Relaxed crystal structures

GaNb4N3 (P63/mmc), relaxed in r2SCAN:
{"group": "P6_3/mmc", "cell": {"a": 3.073, "c": 24.251}, "sites": [["Nb", "4e", 0, 0, 0.1598], ["Nb", "4f", "1/3", "2/3", 0.051], ["Ga", "2c", "1/3", "2/3", 0.25], ["N", "2a", 0, 0, 0], ["N", "4f", "1/3", "2/3", 0.606]]}

Ti4NbN3 (P63/mmc), relaxed in r2SCAN:
{"group": "P6_3/mmc", "cell": {"a": 2.97, "c": 24.433}, "sites": [["Ti", "4e", 0, 0, 0.1488], ["Ti", "4f", "1/3", "2/3", 0.0511], ["Nb", "2c", "1/3", "2/3", 0.25], ["N", "2a", 0, 0, 0], ["N", "4f", "1/3", "2/3", 0.601]]}

Ti4NbN3 (Cmcm), relaxed in r2SCAN:
{"group": "Cmcm", "cell": {"a": 2.999, "b": 5.11, "c": 24.307}, "sites": [["Ti", "8f", 0, 0.0012, 0.1492], ["Ti", "8f", 0, 0.3347, 0.0517], ["Nb", "4c", 0, 0.467, 0.25], ["N", "4a", 0, 0, 0], ["N", "8f", 0, 0.3315, 0.6012]]}

Ti4MoN3 (Cmcm), relaxed in r2SCAN:
{"group": "Cmcm", "cell": {"a": 3.015, "b": 5.06, "c": 23.528}, "sites": [["Ti", "8f", 0, -0.0003, 0.1554], ["Ti", "8f", 0, 0.3366, 0.0536], ["Mo", "4c", 0, 0.4836, 0.25], ["N", "4a", 0, 0, 0], ["N", "8f", 0, 0.3309, 0.604]]}

Ti4TaN3 (Cmcm), relaxed in r2SCAN:
{"group": "Cmcm", "cell": {"a": 3.005, "b": 5.101, "c": 24.256}, "sites": [["Ti", "8f", 0, 0.001, 0.1495], ["Ti", "8f", 0, 0.3348, 0.0518], ["Ta", "4c", 0, 0.466, 0.25], ["N", "4a", 0, 0, 0], ["N", "8f", 0, 0.3311, 0.6014]]}

Ti4TaN3 (R-3m), relaxed in r2SCAN:
{"group": "R-3m", "cell": {"a": 2.977, "c": 36.311}, "sites": [["Ti", "6c", 0, 0, 0.1322], ["Ti", "6c", 0, 0, 0.4], ["Ta", "3a", 0, 0, 0], ["N", "3b", 0, 0, 0.5], ["N", "6c", 0, 0, 0.2345]]}

GaV4N3 (P63/mmc), relaxed in r2SCAN:
{"group": "P6_3/mmc", "cell": {"a": 2.773, "c": 23.656}, "sites": [["V", "4f", "1/3", "2/3", 0.6603], ["V", "4f", "1/3", "2/3", 0.0545], ["Ga", "2c", "1/3", "2/3", 0.25], ["N", "2a", 0, 0, 0], ["N", "4e", 0, 0, 0.1084]]}

GaV4N3 (P63/mmc), relaxed in LDA:
{"group": "P6_3/mmc", "cell": {"a": 2.745, "c": 23.183}, "sites": [["V", "4f", "1/3", "2/3", 0.6599], ["V", "4f", "1/3", "2/3", 0.0545], ["Ga", "2c", "1/3", "2/3", 0.25], ["N", "2a", 0, 0, 0], ["N", "4e", 0, 0, 0.1083]]}

GaV4N3 (P-6m2), relaxed in LDA:
{"group": "P-6m2", "cell": {"a": 2.704, "c": 11.964}, "sites": [["V", "2g", 0, 0, 0.1087], ["V", "2g", 0, 0, 0.3235], ["Ga", "1f", "2/3", "1/3", 0.5], ["N", "1c", "1/3", "2/3", 0], ["N", "2h", "1/3", "2/3", 0.2183]]}

ZnV4N3 (P-6m2), relaxed in r2SCAN:
{"group": "P-6m2", "cell": {"a": 2.733, "c": 12.283}, "sites": [["V", "2g", 0, 0, 0.1075], ["V", "2g", 0, 0, 0.3192], ["Zn", "1f", "2/3", "1/3", 0.5], ["N", "1c", "1/3", "2/3", 0], ["N", "2h", "1/3", "2/3", 0.2152]]}

NbMo4N3 (C2/m), relaxed in LDA:
{"group": "C2/m", "cell": {"a": 9.478, "b": 4.185, "c": 6.686, "beta": 136.83}, "sites": [["Nb", "2a", 0, 0, 0], ["Mo", "4i", 0.1927, 0, 0.7953], ["Mo", "4i", 0.4229, 0, 0.6051], ["N", "2b", 0, 0.5, 0], ["N", "4i", 0.1176, 0, 0.4198]]}

TiMo4N3 (Cmcm), relaxed in r2SCAN:
{"group": "Cmcm", "cell": {"a": 4.229, "b": 20.483, "c": 4.217}, "sites": [["Ti", "4c", 0, 0.2501, 0.25], ["Mo", "4c", 0, 0.4527, 0.25], ["Mo", "4c", 0, 0.6449, 0.25], ["Mo", "4c", 0, 0.8531, 0.25], ["Mo", "4c", 0, 0.0588, 0.25], ["N", "4c", 0, 0.3508, 0.25], ["N", "4c", 0, 0.7485, 0.25], ["N", "4c", 0, 0.9574, 0.25]]}

TiMo4N3 (P21/m), relaxed in r2SCAN:
{"group": "P2_1/m", "cell": {"a": 4.241, "b": 4.21, "c": 10.519, "beta": 103.29}, "sites": [["Ti", "2e", 0.2467, 0.25, 0.4984], ["Mo", "2e", 0.4404, 0.25, 0.9035], ["Mo", "2e", 0.6317, 0.25, 0.29], ["Mo", "2e", 0.8716, 0.25, 0.7067], ["Mo", "2e", 0.0321, 0.25, 0.1181], ["N", "2e", 0.3719, 0.25, 0.7008], ["N", "2e", 0.7483, 0.25, 0.4975], ["N", "2e", 0.9518, 0.25, 0.9149]]}

TiMo4N3 (I4/mmm), relaxed in LDA:
{"group": "I4/mmm", "cell": {"a": 2.999, "c": 19.505}, "sites": [["Ti", "2a", 0, 0, 0], ["Mo", "4e", 0, 0, 0.2068], ["Mo", "4e", 0, 0, 0.3893], ["N", "2b", 0, 0, 0.5], ["N", "4e", 0, 0, 0.105]]}

TiMo4N3 (Cccm), relaxed in LDA:
{"group": "Cccm", "cell": {"a": 19.49, "b": 4.265, "c": 4.219}, "sites": [["Ti", "4e", 0.25, 0.25, 0], ["Mo", "8l", 0.4571, 0.2546, 0], ["Mo", "8l", 0.3604, 0.7769, 0], ["N", "4f", 0.25, 0.75, 0], ["N", "8l", 0.3553, 0.2807, 0]]}
